Relaxed structures: I4/mmm Ba4As2O(001) on I4/mmm Bi2O2Te(101)

3 cells of Ba4As2O(001) on 3 of Bi2O2Te(101), with [1-10] along [1-1-1]; the film is strained by +5.0% and −4.4% in the plane and +0.0% along its normal. The learned potential PET-MAD placed the film on the substrate, for up to three pairs of terminations. DFT then relaxed up to 6 Å on each side of the interface, with the rest of the substrate held and the rest of the film rigid, and the same atoms of each slab alone.

The interface (18 As, 36 Ba, 36 Bi, 45 O and 18 Te atoms), relaxed in r2SCAN+rVV10:
153
Lattice="1.9898 6.6526 0 -11.939 0 0 0 0 60.48" pbc="T T F"
Bi -7.969 1.499 6.85
Bi -3.989 1.499 6.85
Bi -0.01 1.499 6.85
O -9.95 2.646 7.106
O -5.971 2.646 7.106
O -1.991 2.646 7.106
Te -7.959 5.936 7.78
Te -3.979 5.936 7.78
Te 0.001 5.936 7.78
O -7.96 2.259 8.896
O -3.98 2.259 8.896
O 0 2.259 8.896
Bi -9.951 3.418 9.127
Bi -5.971 3.418 9.127
Bi -1.991 3.418 9.127
Bi -7.96 0.477 10.446
Bi -3.98 0.477 10.446
Bi -0.001 0.477 10.446
O -9.948 1.7 10.755
O -5.968 1.7 10.755
O -1.988 1.7 10.755
Te -7.959 4.761 11.689
Te -3.98 4.761 11.689
Te 0 4.761 11.689
O -7.959 1.137 12.638
O -3.98 1.137 12.638
O 0 1.137 12.638
Bi -9.949 2.31 13.006
Bi -5.97 2.31 13.006
Bi -1.99 2.31 13.006
Bi -9.949 6.022 14.169
Bi -5.97 6.022 14.169
Bi -1.99 6.022 14.169
O -9.949 0.542 14.537
O -5.969 0.542 14.537
O -1.99 0.542 14.537
Te -7.959 3.571 15.486
Te -3.98 3.571 15.486
Te 0 3.571 15.486
O -9.949 6.6 16.435
O -5.969 6.6 16.435
O -1.99 6.6 16.435
Bi -9.949 1.12 16.803
Bi -5.97 1.12 16.803
Bi -1.99 1.12 16.803
Bi -9.949 4.832 17.967
Bi -5.97 4.832 17.967
Bi -1.99 4.832 17.967
O -7.959 6.005 18.334
O -3.98 6.005 18.334
O 0 6.005 18.334
Te -7.959 2.381 19.284
Te -3.98 2.381 19.284
Te 0 2.381 19.284
O -9.949 5.409 20.233
O -5.969 5.409 20.233
O -1.99 5.409 20.233
Bi -7.959 6.582 20.601
Bi -3.98 6.582 20.601
Bi 0 6.582 20.601
Bi -9.949 3.642 21.764
Bi -5.97 3.642 21.764
Bi -1.99 3.642 21.764
O -7.959 4.814 22.132
O -3.98 4.814 22.132
O 0 4.814 22.132
Te -3.996 1.233 23.024
Te 0.044 1.228 23.047
Te -7.954 1.225 23.119
O -2.007 4.33 23.947
O -9.913 4.284 24.044
O -5.968 4.26 24.021
Bi -3.942 5.455 24.302
Bi -0.03 5.468 24.317
Bi -7.943 5.371 24.361
Bi -1.988 2.598 25.633
Bi -5.893 2.601 25.65
Bi -10.049 2.731 25.759
O -3.958 3.743 25.806
O -0.058 3.774 25.768
O -7.921 3.707 25.947
Te -3.933 0.038 26.685
Te -11.759 0.1 26.858
Te -7.84 0.218 27.232
O -2.159 2.989 27.79
O -10.357 3.28 27.946
O -5.566 2.975 27.952
Bi -3.83 4.276 28.232
Bi 0.306 5.17 28.287
Ba -7.978 3.887 28.524
Ba -0.54 2.225 29.511
Ba -5.118 1.094 29.613
Bi -9.345 0.353 29.685
As 0.971 5.908 30.921
As -3.524 3.685 31.007
As -8.008 1.904 31.247
Ba -1.329 4.869 33.203
Ba -4.937 5.989 33.177
Ba -2.279 1.51 33.31
Ba -9.614 3.908 33.287
Ba -10.519 0.519 33.354
Ba -5.867 2.74 33.486
O -4.64 0.451 33.686
O 0.028 2.675 33.692
O -7.266 4.949 33.773
As -8.253 1.584 35.625
As -3.61 3.802 35.625
As 1.033 6.019 35.625
Ba -4.607 0.476 36.31
Ba 0.036 2.693 36.31
Ba -7.26 4.911 36.31
Ba -8.255 1.585 38.894
Ba -3.612 3.803 38.894
Ba 1.031 6.02 38.894
As -4.606 0.477 39.581
As 0.037 2.694 39.581
As -7.259 4.912 39.581
Ba -10.575 0.476 41.915
O -8.254 1.585 41.913
Ba -2.285 1.585 41.914
Ba -5.932 2.693 41.915
Ba -9.581 3.803 41.914
O -3.611 3.803 41.913
Ba -1.289 4.911 41.915
Ba -4.938 6.02 41.914
O 1.032 6.021 41.913
As -4.605 0.475 44.249
As 0.038 2.693 44.249
As -7.258 4.91 44.249
Ba -8.255 1.585 44.934
Ba -3.612 3.802 44.934
Ba 1.031 6.02 44.934
Ba -4.607 0.476 47.518
Ba 0.036 2.694 47.518
Ba -7.26 4.911 47.518
As -8.254 1.585 48.205
As -3.611 3.803 48.205
As 1.032 6.021 48.205
Ba -10.576 0.475 50.675
Ba -2.278 1.584 50.667
Ba -5.933 2.693 50.675
Ba -9.574 3.802 50.667
Ba -1.29 4.91 50.675
Ba -4.931 6.019 50.667
O -4.597 0.475 51.051
O 0.046 2.693 51.051
O -7.25 4.91 51.051
As -8.241 1.577 52.91
As -3.598 3.795 52.91
As 1.045 6.013 52.91
Ba -4.612 0.483 53.635
Ba 0.031 2.701 53.635
Ba -7.266 4.918 53.635

The strained slab of I4/mmm Ba4As2O(001) alone (18 As, 36 Ba and 9 O atoms), relaxed in r2SCAN+rVV10:
63
Lattice="1.9898 6.6526 0 -11.939 0 0 0 0 38.4" pbc="T T F"
Ba -4.576 0.461 7.529
Ba 0.067 2.678 7.529
Ba -7.229 4.896 7.529
As -8.214 1.563 8.209
As -3.572 3.781 8.209
As 1.072 5.998 8.209
O -4.57 0.457 10.092
O 0.073 2.675 10.092
O -7.223 4.892 10.092
Ba -10.542 0.457 10.443
Ba -5.899 2.675 10.443
Ba -1.256 4.892 10.443
Ba -2.249 1.565 10.451
Ba -9.545 3.782 10.451
Ba -4.902 6 10.451
As -8.218 1.567 12.911
As -3.575 3.785 12.911
As 1.068 6.002 12.911
Ba -4.572 0.459 13.595
Ba 0.071 2.677 13.595
Ba -7.225 4.894 13.595
Ba -8.22 1.568 16.18
Ba -3.577 3.786 16.18
Ba 1.066 6.003 16.18
As -4.571 0.46 16.866
As 0.072 2.678 16.866
As -7.224 4.895 16.866
Ba -10.54 0.459 19.2
O -8.218 1.569 19.199
Ba -2.249 1.568 19.2
Ba -5.897 2.676 19.2
Ba -9.546 3.786 19.2
O -3.575 3.786 19.199
Ba -1.254 4.894 19.2
Ba -4.903 6.003 19.2
O 1.067 6.004 19.199
As -4.57 0.458 21.535
As 0.073 2.676 21.535
As -7.223 4.894 21.535
Ba -8.22 1.568 22.22
Ba -3.577 3.785 22.22
Ba 1.066 6.003 22.22
Ba -4.572 0.46 24.804
Ba 0.071 2.677 24.804
Ba -7.225 4.895 24.804
As -8.219 1.569 25.491
As -3.576 3.786 25.491
As 1.067 6.004 25.491
Ba -10.541 0.458 27.96
Ba -2.243 1.567 27.952
Ba -5.898 2.676 27.96
Ba -9.539 3.785 27.952
Ba -1.255 4.894 27.96
Ba -4.896 6.003 27.952
O -4.562 0.459 28.337
O 0.081 2.676 28.337
O -7.215 4.894 28.337
As -8.206 1.561 30.196
As -3.563 3.778 30.196
As 1.08 5.996 30.196
Ba -4.577 0.466 30.92
Ba 0.066 2.684 30.92
Ba -7.23 4.901 30.92
